Relaxed surfaces of NiAl2Pd2Ag2 (I4/mmm)

Miller indices refer to the conventional cell with roughly a = 2.9 Å, c = 23.4 Å. A slab's termination, or an adsorbate's site, needn't be the most stable one. Unless it was free, the lattice is the bulk crystal's, which may come from another functional.

A (001) slab (2 Ag, 2 Al, 1 Ni and 2 Pd atoms), relaxed in r2SCAN:
7
Lattice="2.9089 0 0 0 2.9089 0 0 0 24.3069" pbc="T T F"
Ag 0 0 7.25
Pd 1.454 1.454 9.219
Al 0 0 10.736
Ni 1.454 1.454 12.153
Al 0 0 13.571
Pd 1.454 1.454 15.088
Ag 0 0 17.057

A (001) slab with O added as an adsorbate (8 Ag, 8 Al, 4 Ni, 1 O and 8 Pd atoms), relaxed in r2SCAN with the first 20 atoms held:
29
Lattice="5.8177 0 0 0 5.8177 0 0 0 24.3069" pbc="T T F"
Ag 0 0 6
Ag 2.909 0 6
Ag 0 2.909 6
Ag 2.909 2.909 6
Pd 1.454 1.454 7.969
Pd 4.363 1.454 7.969
Pd 1.454 4.363 7.969
Pd 4.363 4.363 7.969
Al 0 0 9.486
Al 2.909 0 9.486
Al 0 2.909 9.486
Al 2.909 2.909 9.486
Ni 1.454 1.454 10.903
Ni 4.363 1.454 10.903
Ni 1.454 4.363 10.903
Ni 4.363 4.363 10.903
Al 0 0 12.321
Al 2.909 0 12.321
Al 0 2.909 12.321
Al 2.909 2.909 12.321
Pd 1.454 1.454 13.806
Pd 4.363 1.454 13.811
Pd 1.454 4.363 13.811
Pd 4.363 4.363 13.866
Ag 2.941 2.941 15.837
Ag 5.785 2.941 15.837
Ag 2.941 5.785 15.837
Ag 5.785 5.785 15.837
O 1.454 1.454 16.576
